Relaxed point defects in Zr5Al3C (P63/mcm)

Each is one defect in a periodic cell, named by the atoms that it adds and removes. Nearby atoms may have rearranged, and its site needn't be the most stable one. Unless it was free, the lattice is the bulk crystal's, which may come from another functional.

One interstitial Ni atom (Al24C8NiZr40), relaxed in r2SCAN with the lattice free:
73
Lattice="-8.2696 -0.01 -5.66 16.5651 0.0383 -0.035 -0.033 -14.4595 0.0222" pbc="T T T"
C 0.017 -0.019 -5.669
Zr 0.037 -4.707 -5.612
Zr -4.502 -12.013 -5.498
Al 9.118 -7.084 -4.656
Al -3.342 -14.455 -4.352
Zr 7.318 -12.992 -4.393
Al 5.849 -10.096 -4.36
Zr -5.085 -8.831 -4.258
Zr 3.254 -8.844 -4.282
Al 0.824 -7.255 -4.3
Zr 6.013 -7.177 -4.309
Zr -5.041 -5.636 -4.265
Zr 3.243 -5.617 -4.267
Al 1.715 -2.867 -4.264
Al 9.95 -2.935 -4.29
Zr 7.366 -1.659 -4.317
Zr -0.908 -1.63 -4.296
Zr 1.878 -0.018 -4.261
Al 4.916 -0.013 -4.347
Zr 10.137 -0.004 -4.26
Al 1.701 -11.579 -4.15
Al -2.501 -10.192 -4.239
Zr -2.285 -7.267 -4.222
Al -2.474 -4.346 -4.183
Al 5.832 -4.312 -4.165
Zr -0.906 -12.888 -4.132
Al 9.749 -11.455 -3.896
Zr -0.018 -9.655 -2.854
Zr 8.362 -9.018 -2.865
C 4.196 -7.232 -2.866
Zr 8.339 -4.942 -2.854
Zr 0.069 -4.837 -2.875
Zr -4.179 -2.351 -2.881
C 8.283 -0.019 -2.873
Zr 12.409 -12.139 -2.806
Zr 4.309 -12.026 -2.824
Ni 7.35 -11.123 -2.783
C -4.128 -7.246 -2.834
Zr 4.136 -2.383 -2.811
C 0.046 -0.048 -2.836
Al 2.507 -10.129 -1.577
Al -1.681 -2.904 -1.578
Al 10.761 -10.083 -1.544
Zr 5.116 -8.851 -1.458
Zr 13.382 -8.819 -1.454
Zr 2.336 -7.243 -1.486
Zr 13.369 -5.597 -1.456
Al 10.781 -4.288 -1.478
Al 6.667 -2.927 -1.528
Zr -1.848 -0.057 -1.476
Zr 6.442 -0.004 -1.472
Al 3.35 -14.427 -1.365
Zr 0.924 -12.885 -1.397
Zr 9.1 -12.846 -1.359
Al -1.655 -11.578 -1.407
Al -0.757 -7.254 -1.398
Zr 10.613 -7.185 -1.433
Zr 5.085 -5.625 -1.421
Al 2.505 -4.351 -1.407
Zr 0.957 -1.656 -1.447
Zr 9.217 -1.614 -1.448
Al 11.591 -0.033 -1.33
Al 7.487 -7.123 -1.105
Al 6.355 -11.613 -0.813
Zr 12.351 -11.996 -0.082
Zr -0.084 -4.707 -0.085
Zr 0.1 -9.737 0.007
Zr 8.337 -9.708 -0.035
C 4.155 -7.253 -0.024
C 12.443 -7.211 -0.039
Zr 4.202 -2.458 -0.035
Zr 12.484 -2.473 -0.03
C 0.031 -0.088 -0.048
